Relaxed structures: InP/In0.4375Ga0.5625P0.5Sb0.5 on InP(001)

Each layer is strained to the substrate's lattice, and an alloy is one quasirandom cell.

Bulk In0.4375Ga0.5625P0.5Sb0.5, strained in its (001) plane (9 Ga, 7 In, 8 P and 8 Sb atoms), relaxed in r2SCAN+rVV10:
32
Lattice="8.3226 0 0 0 8.3226 0 0 0 12.0305" pbc="T T T"
Ga 4.077 4.156 0.578
Ga 4.167 0 0.696
Ga 0.129 4.284 0.687
In 8.284 8.248 0.851
P 2.151 4.232 1.961
Sb 6.21 4.1 2.127
P 2.232 8.287 2.059
P 6.06 0.03 2.158
In 2.165 2.122 3.405
Ga 6.129 1.903 3.566
In 2.266 6.237 3.574
In 6.042 6.376 3.761
Sb 8.264 1.973 5.02
Sb 0.051 6.288 5.212
Sb 4.195 2.076 5.301
P 4.087 6.316 5.385
Ga 4.174 4.342 6.671
In 8.24 4.063 6.787
Ga 4.061 8.213 6.844
In 0.175 0.053 6.995
Sb 2.192 4.077 8.319
P 2.268 0.038 8.402
Sb 6.073 4.221 8.462
Sb 6.146 8.277 8.472
Ga 2.315 1.936 9.811
In 2.122 6.328 9.949
Ga 6.014 2.088 9.956
Ga 6.218 6.24 10.12
Sb 0.042 2.137 11.198
P 4.115 2.039 11.367
P 8.268 6.21 11.358
P 4.231 6.273 11.436

A superlattice of the two layers (13 Ga, 35 In, 36 P and 12 Sb atoms), relaxed in r2SCAN:
96
Lattice="8.3226 0 0 0 8.3226 0 0 0 35.7077" pbc="T T T"
In 4.17 4.25 0.711
In 4.132 8.249 0.71
In 0.023 0.014 0.823
In 8.299 4.122 0.769
P 2.09 4.155 2.2
P 6.22 4.175 2.228
P 6.211 8.309 2.212
P 2.108 8.32 2.256
In 2.106 2.092 3.7
In 6.214 2.076 3.681
In 2.074 6.222 3.7
In 6.243 6.247 3.71
P 8.317 2.084 5.135
P 4.165 2.084 5.186
P 0 6.239 5.172
P 4.157 6.236 5.17
In 0.002 0.01 6.623
In 4.163 4.165 6.649
In 8.321 4.152 6.632
In 4.16 8.317 6.639
P 2.076 0.003 8.101
P 6.247 0.002 8.098
P 2.077 4.161 8.109
P 6.247 4.162 8.108
In 2.081 2.078 9.576
In 6.246 2.08 9.572
In 2.079 6.248 9.575
In 6.248 6.246 9.571
P 0 2.084 11.045
P 4.166 2.076 11.038
P -0.001 6.246 11.045
P 4.167 6.254 11.04
In 4.178 0.006 12.526
In 8.315 0.003 12.513
In 0.007 4.166 12.515
In 4.162 4.163 12.493
P 2.078 0.004 13.969
P 6.256 0.013 14.014
P 2.095 4.168 13.974
P 6.235 4.162 13.966
In 2.085 2.08 15.434
In 6.236 6.226 15.449
In 2.1 6.254 15.44
In 6.246 2.112 15.474
P 4.147 2.073 16.93
P 0.025 2.178 16.933
P 0.01 6.17 16.903
P 4.166 6.267 16.938
Ga 4.087 4.167 18.147
Ga 4.162 0.014 18.224
Ga 0.111 4.192 18.221
In 8.311 8.322 18.315
P 2.138 4.207 19.495
P 6.085 0.041 19.648
P 2.227 8.305 19.579
Sb 6.214 4.118 19.685
In 2.171 2.118 20.948
Ga 6.13 1.902 21.079
In 2.236 6.236 21.075
In 6.065 6.406 21.281
Sb 8.259 1.97 22.543
Sb 0.055 6.291 22.75
Sb 4.205 2.067 22.823
P 4.083 6.317 22.872
Ga 4.172 4.345 24.17
In 8.235 4.058 24.308
Ga 4.058 8.204 24.347
In 0.169 0.059 24.521
Sb 2.196 4.076 25.827
P 2.271 0.037 25.906
Sb 6.062 4.22 25.971
Sb 6.133 8.272 25.982
Ga 2.319 1.93 27.315
Ga 6.006 2.085 27.462
In 2.129 6.333 27.451
Ga 6.203 6.238 27.628
Sb 0.043 2.125 28.687
P 8.267 6.209 28.835
P 4.111 2.031 28.879
P 4.225 6.274 28.96
Ga 4.06 4.145 30.118
Ga 0.135 4.285 30.181
Ga 4.173 0.004 30.261
In 8.278 8.233 30.366
P 2.124 4.226 31.493
Sb 6.23 4.092 31.607
P 2.21 8.274 31.6
P 6.086 0.03 31.717
In 2.089 2.112 32.932
Ga 6.198 1.938 33.09
In 2.25 6.226 33.12
In 6.056 6.326 33.268
Sb 8.26 2.038 34.658
Sb 4.191 2.089 34.706
Sb 0.034 6.254 34.762
P 4.109 6.247 34.862
